Relaxed structures: amorphous As40Sb30Te30

A learned potential made each cell by melting and quenching, and DFT then relaxed it at 0 K.

A cell of the glass, with its volume free (As40Sb30Te30), relaxed in r2SCAN+rVV10:
100
Lattice="14.483 0 0 0 14.483 0 0 0 14.483" pbc="T T T"
As 12.762 9.119 0.041
As 0.732 9.348 0.108
As 1.738 13.162 0.093
Te 6.221 5.389 0.45
Sb 9.863 1.211 0.55
As 12.407 11.509 0.532
Sb 6.308 13.801 0.624
As 12.478 0.534 0.831
Te 6.707 2.059 1.197
As 2.373 6.321 1.166
Sb 4.662 7.765 1.211
As 8.744 12.927 1.306
As 13.022 2.849 1.609
Te 2.966 1.944 1.882
Sb 10.437 3.58 2.068
Te 13.444 6.362 2.234
Sb 9.005 7.5 2.243
As 1.104 8.111 2.288
Te 3.287 10.207 2.607
Sb 0.912 0.035 2.709
Te 10.204 9.937 2.898
Sb 7.574 11.098 2.932
Te 14.295 11.461 2.892
Te 5.014 13.21 3.095
Sb 3.528 4.116 3.54
As 9.775 1.392 3.724
As 7.448 2.225 3.772
Te 6.64 7.02 3.863
As 10.486 6.338 4.243
As 12.496 7.768 4.207
Te 0.846 4.369 4.439
Sb 12.215 12.617 4.508
Te 13.111 0.884 4.651
As 3.112 7.474 4.777
As 2.324 13.878 4.937
Sb 6.205 0.289 5.165
Sb 5.259 9.127 5.186
As 1.424 11.555 5.174
Te 8.554 12.738 5.24
Te 4.415 2.62 5.827
As 10.148 2.365 6.094
As 11.833 4.242 6.05
As 1.356 8.624 6.101
As 9.381 7.444 6.168
Sb 13.966 6.668 6.276
Te 8.257 4.171 6.423
As 11.023 9.332 6.405
Sb 0.638 0.454 6.735
Te 13.722 11.725 6.715
As 3.741 6.103 6.787
As 7.571 10.806 6.83
Sb 1.552 3.173 6.957
As 5.667 7.588 7.405
As 10.273 5.573 7.565
As 3.937 11.008 7.614
Te 13.226 3.315 8.092
As 2.158 7.475 8.176
Te 12.494 8.205 8.279
Sb 9.831 10.864 8.268
As 6.088 11.945 8.46
Te 3.174 0.622 8.777
Te 7.656 0.449 8.885
As 4.115 8.881 8.87
Sb 10.1 1.972 9.147
Sb 5.292 2.882 9.314
Te 11.895 14.301 9.432
Te 7.04 5.402 9.471
Sb 2.32 12.075 9.513
Te 8.746 8.743 9.774
Te 3.087 4.632 9.885
Sb 0.935 0.627 10.617
Sb 6.595 10.426 10.683
Te 1.503 9.62 10.853
Sb 0.346 3.49 10.991
Sb 13.579 11.01 10.993
Sb 11.161 5.428 11.305
Te 13.561 6.974 11.352
Te 5.46 7.13 11.373
As 8.566 12.114 11.382
Te 4.237 12.657 11.51
As 7.988 4.246 11.665
Sb 7.219 14.392 11.693
As 11.23 13.722 11.934
Sb 9.684 1.488 12.108
As 12.311 3.127 12.07
As 12.119 9.076 12.146
Sb 5.698 2.978 12.282
As 4.018 5.115 12.358
Sb 2.773 0.536 12.881
As 13.268 0.235 12.983
Sb 7.892 6.647 13.083
As 3.832 8.771 13.216
As 1.771 7.395 13.423
As 14.084 12.41 13.434
Te 1.333 3.208 13.671
Sb 9.324 11.145 13.811
As 13.201 4.283 14.072
Te 10.735 5.907 14.087
Sb 3.805 11.293 14.394
Te 7.009 9.618 14.481

A cell of the glass, with its volume free (As40Sb30Te30), relaxed in r2SCAN+rVV10:
100
Lattice="14.5688 0 0 0 14.5688 0 0 0 14.5688" pbc="T T T"
As 0.634 8.311 0.089
Sb 11.139 3.084 0.298
Sb 13.066 13.778 0.352
Te 1.258 0.386 0.772
As 6.644 4.528 0.778
As 6.379 8.799 1.035
As 8.898 1.922 1.211
As 14.338 10.345 1.269
Te 11.339 5.774 1.39
As 11.989 9.604 1.606
As 3.252 3.457 1.842
As 8.72 8.926 1.818
Te 6.002 0.153 1.861
As 4.635 5.554 1.873
Te 12.609 1.251 2.461
As 0.882 3.722 2.555
As 8.091 3.769 2.614
As 11.258 11.67 2.83
Sb 8.539 11.41 2.868
As 2.78 11.709 2.866
Sb 10.02 0.258 3.022
As 0.48 6.148 2.987
As 6.353 2.118 3.503
As 2.971 14.021 3.857
Te 2.716 7.106 3.969
Te 8.254 7.574 4.02
Sb 12.689 8.415 3.957
Sb 10.761 6.197 4.11
Te 4.977 10.988 4.203
As 14.158 12.42 4.179
Sb 3.822 2.659 4.284
As 1.245 10.623 4.492
As 13.797 5.101 4.854
As 11.296 10.517 5.005
As 9.583 1.845 5.144
As 0.999 3.393 5.121
Sb 4.378 5.245 5.437
As 7.278 1.077 5.533
As 1.064 13.913 5.479
As 4.436 13.088 5.708
Sb 13.851 1.45 5.833
Sb 8.658 10.482 5.76
As 12.852 11.977 6.244
As 2.396 11.653 6.508
As 13.928 6.807 6.564
Sb 10.814 0.129 6.845
Te 8.467 5.245 6.868
Sb 11.177 3.832 7.013
Te 6.109 7.447 7.076
Sb 6.524 3.177 7.163
As 1.726 7.193 7.278
As 14.024 10.056 7.259
As 3.717 9.595 7.356
Te 8.733 12.88 7.413
Te 3.027 0.994 7.475
Sb 2.569 4.659 7.61
Sb 10.785 7.683 7.707
Te 5.546 11.298 8.247
As 12.552 5.795 8.369
Sb 0.336 0.643 8.454
As 0.939 11.59 8.569
Te 11.96 9.933 8.949
Sb 7.272 8.991 9.078
Sb 10.66 1.942 9.173
Sb 7.701 1.828 9.399
As 0.836 8.056 9.426
Te 4.742 4.866 9.576
As 2.502 9.888 9.562
Sb 5.085 0.012 9.836
Te 9.138 6.535 9.833
Te 14.158 2.95 9.876
Sb 3.482 2.389 10.368
Te 9.112 11.104 10.943
Te 12.638 13.463 11.014
Te 5.468 8.288 11.216
Te 2.477 13.687 11.164
Te 1.633 6.456 11.324
Sb 7.41 3.964 11.393
Sb 9.779 13.821 11.548
Sb 13.494 5.955 11.897
Sb 5.34 11.084 12.043
Te 10.106 3.805 12.26
As 12.612 9.901 12.319
Te 6.558 14.058 12.259
Te 9.892 7.459 12.42
Sb 0.48 1.838 12.492
As 12.607 0.803 12.801
As 1.338 9.751 12.778
Te 3.848 2.531 13.229
Sb 10.17 10.219 13.404
Sb 6.751 6.875 13.632
As 14.139 11.37 13.587
Sb 6.665 2.244 13.72
As 12.96 7.866 13.72
Sb 3.57 14.145 13.782
Te 14.396 4.217 13.971
Te 3.916 6.376 14.054
Te 3.363 10.72 14.081
Te 10.006 13.324 14.353
Te 6.813 11.163 14.49

A cell of the glass, with its volume free (As40Sb30Te30), relaxed in r2SCAN+rVV10:
100
Lattice="14.5122 0 0 0 14.5122 0 0 0 14.5122" pbc="T T T"
Sb 0.012 0.602 0.208
Sb 4.138 5.466 0.788
Te 0.036 11.305 0.798
Sb 3.076 14.279 0.797
As 0.195 6.813 1.232
Te 5.711 0.517 1.288
As 8.34 6.57 1.335
Te 1.279 2.891 1.501
Sb 1.719 9.187 1.716
Te 8.297 2.925 1.879
As 11.966 8.832 2.25
Sb 10.116 12.586 2.213
As 4.157 10.687 2.447
Sb 6.405 12.46 2.439
Te 11.868 4.83 2.614
Te 12.217 14.434 2.834
As 5.379 8.517 2.873
Te 8.069 9.701 3.006
As 6.802 4.596 3.208
Te 3.26 6.557 3.235
Sb 10.094 7.148 3.285
As 14.323 5.567 3.362
Te 2.277 13.881 3.493
As 0.639 1.53 3.63
Sb 13.782 11.999 3.591
As 11.383 10.729 3.673
Te 5.046 2.535 4.279
Te 0.838 9.359 4.466
Sb 9.671 2.581 4.619
As 13.492 7.471 4.783
As 3.679 11.046 4.872
Sb 7.477 0.668 5.066
As 1.706 3.252 5.113
As 5.549 12.712 5.065
As 8.18 4.743 5.214
Te 4.956 8.849 5.651
Sb 7.331 10.785 5.669
Te 9.391 13.07 5.803
As 3.161 1.528 6.113
Sb 12.472 4.391 6.452
As 14.491 0.604 6.63
Sb 5.894 3.833 6.717
Te 10.349 9.006 6.866
Te 13.338 11.62 6.856
As 0.183 3.013 7.065
Sb 0.084 7.439 7.296
Te 10.638 2.558 7.503
Sb 2.381 5.574 7.506
Sb 1.521 12.187 7.471
As 7.312 1.698 7.553
Sb 12.107 14.256 7.602
As 8.196 7.795 7.75
As 3.715 2.646 8.155
As 9.437 5.779 8.364
As 9.461 12.034 8.425
Sb 5.192 0.466 8.652
As 13.174 5.638 8.715
Te 6.876 11.502 8.792
As 1.091 14.484 8.763
Te 3.996 7.362 8.975
As 11.762 8.92 9.049
As 1.425 10.308 9.385
Sb 7.222 4.795 9.539
Te 9.496 14.342 9.672
As 11.222 6.631 9.958
As 13.43 14.469 9.978
Sb 1.249 4.738 10.089
Sb 7.663 8.987 10.108
Te 3.885 10.525 10.339
As 1.655 7.391 10.4
Te 10.142 10.208 10.714
Te 11.054 3.701 10.984
As 13.019 12.241 10.998
As 5.865 1.162 11.187
As 7.929 2.763 11.241
As 0.718 11.305 11.546
Te 3.819 4.597 11.572
Sb 2.853 12.967 11.555
As 6.678 6.202 11.792
Sb 7.334 13.454 11.787
Te 1.217 1.282 12.147
Te 13.725 7.901 12.117
Sb 11.125 0.681 12.227
As 8.984 6.973 12.198
Sb 13.326 4.094 12.619
Sb 3.835 2.173 12.954
Sb 1.986 8.079 12.971
As 6.982 4.076 13.137
As 12.547 13.101 13.323
Te 5.933 11.566 13.666
Te 8.753 0.428 13.798
As 3.355 11.919 14.007
Sb 9.401 4.883 14.059
As 1.72 5.649 14.105
As 10.436 12.032 14.069
Sb 8.248 8.674 14.18
Sb 12.47 6.305 14.28
Te 11.134 9.458 14.325
Te 5.135 7.973 14.364
Te 12.188 2.249 14.499

A cell of the glass, with its volume free (As40Sb30Te30), relaxed in r2SCAN+rVV10:
100
Lattice="14.5229 0 0 0 14.5229 0 0 0 14.5229" pbc="T T T"
Sb 6.544 1.423 0.569
As 10.443 11.621 0.636
Sb 1.328 3.119 0.669
As 3.539 11.218 0.787
Te 9.524 1.266 1.058
Sb 14.447 7.444 1.087
As 8.887 9.704 1.053
Te 3.598 0.444 1.407
Te 13.247 14.402 1.616
Sb 0.519 12.169 2.041
As 9.656 5.919 2.113
As 7.142 12.913 2.326
As 10.453 8.268 2.412
Te 3.199 5.612 2.451
Sb 2.854 8.449 2.463
Sb 13.633 3.103 2.599
Te 7.156 5.783 2.9
Te 13.37 10.018 2.951
As 10.526 12.304 3.006
Sb 4.45 12.437 3.019
Te 5.46 9.5 3.135
As 8.374 10.926 3.143
As 6.569 1.547 3.224
As 9.077 14.336 3.183
Te 13.347 5.967 3.281
As 4.177 2.078 3.387
As 10.329 3.559 4.099
Te 1.49 12.976 4.54
As 0.679 2.514 4.662
Sb 11.353 1.17 4.781
Sb 7.737 3.619 4.765
Te 9.242 8.029 4.803
Sb 1.463 5.16 5.112
Te 2.024 8.5 5.368
Sb 0.087 10.526 5.634
Sb 3.421 1.079 5.89
Te 4.077 3.896 6.025
Te 5.229 7.034 6.182
As 13.336 2.316 6.274
As 6.287 9.446 6.297
Te 12.403 12.881 6.312
Sb 10.981 4.813 6.425
Te 6.098 0.433 6.53
Te 4.259 11.062 6.649
Te 8.392 12.058 6.622
As 9.557 1.182 6.734
As 8.415 5.551 6.708
Sb 10.449 9.722 6.778
Te 13.047 8.194 6.974
As 14.198 0.149 7.136
Te 0.399 5.286 7.903
As 10.542 2.819 8.25
As 3.608 7.171 8.266
Sb 6.005 12.609 8.319
Sb 10.206 13.596 8.269
As 8.294 3.836 8.469
As 8.996 8.153 8.559
Te 1.104 11.263 8.58
As 1.876 3.259 8.741
As 6.96 9.61 8.711
Sb 4.255 4.589 8.881
Sb 6.379 2.041 9.328
As 13.221 0.229 9.414
Te 11.578 6.321 9.518
Sb 13.94 9.115 9.506
As 11.686 10.543 9.747
Te 3.353 14.415 9.721
Te 5.335 8.067 10.082
As 13.32 2.573 10.236
Te 8.102 0.055 10.254
Sb 7.978 5.469 10.601
Sb 0.689 13.339 10.56
Sb 10.141 8.761 11.01
As 1.079 3.076 11.086
As 10.413 4.539 11.095
As 2.234 6.979 11.214
Sb 14.475 5.531 11.39
As 4.769 10.986 11.556
Te 8.435 11.103 11.616
Te 12.401 12.193 11.665
Te 6.872 3.281 12.04
Te 3.82 4.997 12
As 2.34 10.599 11.959
Sb 4.382 13.611 12.29
Sb 12.195 1.87 12.587
As 10.928 5.705 13.172
As 1.999 8.433 13.196
Te 7.534 7.179 13.343
Sb 9.323 13.313 13.32
As 2.266 12.492 13.607
Te 12.333 8.361 13.65
Sb 0.086 0.834 13.785
Sb 5.74 10.389 13.997
As 14.433 5.091 14.051
Sb 12.933 11.036 14.245
As 12.257 3.969 14.272
As 8.887 5.21 14.421
Sb 5.198 5.777 14.373
As 4.096 8.196 14.407
As 6.876 13.244 14.446

A cell of the glass, with its volume free (As40Sb30Te30), relaxed in r2SCAN+rVV10:
100
Lattice="14.549 0 0 0 14.549 0 0 0 14.549" pbc="T T T"
Te 4.259 4.071 0.122
Te 5.45 14.167 0.074
Sb 8.381 8.67 0.15
Te 12.957 6.72 0.294
As 7.811 3.26 0.4
Sb 13.796 2.477 0.574
Te 5.31 8.018 1.093
Sb 6.919 10.981 1.134
As 9.848 4.529 1.165
As 1.994 4.597 1.334
Sb 13.386 12.156 1.302
Te 9.126 12.916 1.507
Sb 1.745 8.625 1.796
As 2.888 12.276 1.906
Te 1.686 2.008 2.028
Sb 7.162 0.618 2.893
Sb 5.618 5.881 2.997
As 9.793 7.963 3.041
As 8.772 5.711 3.083
Te 0.669 13.386 3.059
Te 11.053 11.871 3.225
As 3.34 10.249 3.282
Te 13.456 5.188 3.433
Te 4.986 2.39 3.514
As 14.264 9.318 3.531
Te 2.753 5.896 3.563
As 7.699 9.32 3.613
As 6.031 12.958 3.969
Te 12.175 1.379 4.176
As 6.068 7.885 4.785
As 1.431 10.587 4.846
Te 10.246 4.477 4.929
As 3.816 13.515 4.875
Sb 9.035 0.42 5.154
Sb 14.451 2.863 5.24
Sb 14.473 7.171 5.163
Sb 13.052 13.513 5.291
As 3.536 1.383 5.438
Sb 9.735 9.009 5.478
As 7.6 12.775 5.873
Sb 8.162 2.982 6.203
As 2.519 8.866 6.292
Sb 7.914 6.849 6.424
As 4.626 10.237 6.403
Sb 4.792 4.481 6.704
Te 0.502 0.251 6.873
Te 12.114 7.531 6.876
As 3.871 12.512 7.137
As 5.179 1.856 7.216
Te 1.993 4.513 7.22
Te 13.003 4.023 7.418
As 14.07 10.861 7.426
Te 10.937 12.747 7.607
As 6.104 13.451 7.699
Sb 11.921 1.538 8.189
Sb 8.578 10.283 8.306
As 1.58 9.85 8.389
As 7.094 8.071 8.697
Sb 9.493 3.024 8.798
Te 4.739 9.226 8.849
As 12.67 9.309 8.763
As 7.822 0.985 9.023
Sb 3.294 1.682 9.126
Sb 13.84 12.952 9.138
Te 5.893 4.939 9.266
As 0.196 8.027 9.415
As 7.033 12.036 9.552
Sb 9.281 13.499 9.921
Sb 2.388 5.544 10.005
Te 9.341 6.531 10.019
Te 1.882 12.391 10.443
Te 12.004 5.751 10.494
As 4.736 14.44 10.612
As 4.16 3.662 10.758
Sb 9.638 9.394 10.882
Te 12.397 1.26 11.033
As 0.526 1.3 11.131
As 6.614 1.436 11.145
Te 12.853 11.598 11.545
As 0.294 4.814 11.618
Te 3.641 7.663 11.9
As 9.677 2.676 11.987
Sb 0.317 8.981 11.969
As 7.342 8.884 12.226
As 10.314 11.776 12.264
Sb 12.158 8.163 12.546
As 1.223 13.889 12.508
As 7.932 4.378 12.663
Sb 3.534 0.807 12.794
Te 6.322 11.217 12.842
Sb 11.666 4.237 12.907
Sb 7.774 14.285 12.94
As 1.009 2.874 12.958
Sb 5.511 6.27 13.41
Sb 1.111 6.608 13.427
As 9.646 5.903 13.636
As 9.41 1.532 14.172
Te 10.944 10.175 14.317
Te 1.692 10.945 14.521
Te 12.607 14.53 14.488

A cell of the glass, with its volume free (As40Sb30Te30), relaxed in r2SCAN+rVV10:
100
Lattice="14.5016 0 0 0 14.5016 0 0 0 14.5016" pbc="T T T"
Sb 3.517 0.934 0.105
Sb 4.767 5.595 0.115
As 12.996 2.238 0.507
As 7.683 13.828 0.486
As 8.343 3.285 0.655
As 11.607 5.869 0.863
Sb 2.479 8.33 0.89
Te 12.451 9.383 1.295
Te 2.768 3.48 1.468
Sb 1.091 10.866 1.619
As 4.762 9.434 1.714
Te 1.475 14.249 1.765
As 3.692 11.649 1.901
As 6.112 0.483 1.984
As 11.787 3.726 2.026
Sb 10.305 11.096 2.148
Te 8.434 8.665 2.421
Te 12.441 13.295 2.741
As 7.581 2.318 2.806
Te 6.27 5.417 2.956
Te 9.654 0.698 3.181
Te 2.299 6.668 3.238
As 13.448 8.013 3.341
Sb 13.879 4.509 3.542
As 6.666 13.08 3.504
As 9.64 6.761 3.736
Sb 4.467 3.189 3.763
As 4.26 12.775 4.045
Sb 4.775 7.663 4.177
Sb 2.53 0.533 4.291
Sb 0.205 10.254 4.292
Te 14.076 1.864 4.609
Te 10.219 10.661 4.902
As 11.624 7.672 5.015
As 2.763 9.574 5.152
As 8.266 14.069 5.247
Sb 12.526 12.286 5.304
Te 10.429 3.659 5.39
As 2.908 4.456 5.59
As 12.461 5.331 5.694
Sb 6.975 4.921 5.961
Sb 6.415 10.279 5.968
Te 1.155 13.354 6
As 6.93 1.567 6.079
Te 8.538 7.235 6.121
As 3.958 11.479 6.138
As 4.533 6.015 6.512
Sb 0.607 7.04 6.813
Sb 4.98 0.002 7.1
Te 10.994 14.207 7.075
Sb 14.286 2.694 7.31
Sb 2.721 2.305 7.421
As 2.572 8.746 7.445
Te 7.212 12.424 7.63
Te 13.205 8.954 7.777
Sb 10.617 2.535 7.956
As 8.005 1.87 8.325
Te 6.164 8.622 8.269
Sb 13.652 14.466 8.269
Sb 0.906 10.629 8.46
As 7.267 4.216 8.696
As 4.866 3.811 8.966
Te 1.083 5.647 9.222
Te 10.638 5.552 9.335
Sb 3.846 6.244 9.828
As 11.525 10.933 9.85
Sb 5.581 10.78 10.027
As 3.18 12.953 9.959
Sb 5.493 14.472 10.011
As 2.218 2.421 10.087
As 1.421 0.129 10.397
Sb 8.954 8.512 10.446
As 13.368 12.383 10.705
Te 12.2 0.255 10.788
Sb 9.657 12.734 10.765
As 4.513 2.318 10.904
Sb 8.554 4.634 11.112
Te 1.287 9.568 11.058
As 6.978 6.875 11.259
As 7.828 10.723 11.428
As 13.479 3.459 11.453
Sb 12.478 5.96 11.582
Te 8.316 1.203 11.668
As 12.376 9.521 11.708
As 4.493 9.544 12.248
Sb 2.805 11.633 12.344
Te 2.904 5.453 12.38
Te 1.023 0.414 13.004
As 11.634 2.638 12.966
Te 10.272 8.517 12.995
As 12.98 11.565 13.043
Te 5.787 13.303 13.23
As 10.661 4.932 13.27
Te 10.637 12.619 13.443
Te 6.202 3.341 13.618
Sb 0.403 3.671 13.717
Te 7.205 7.332 13.844
Sb 6.465 10.303 13.901
As 9.192 1.161 14.11
Te 14.044 6.328 14.494
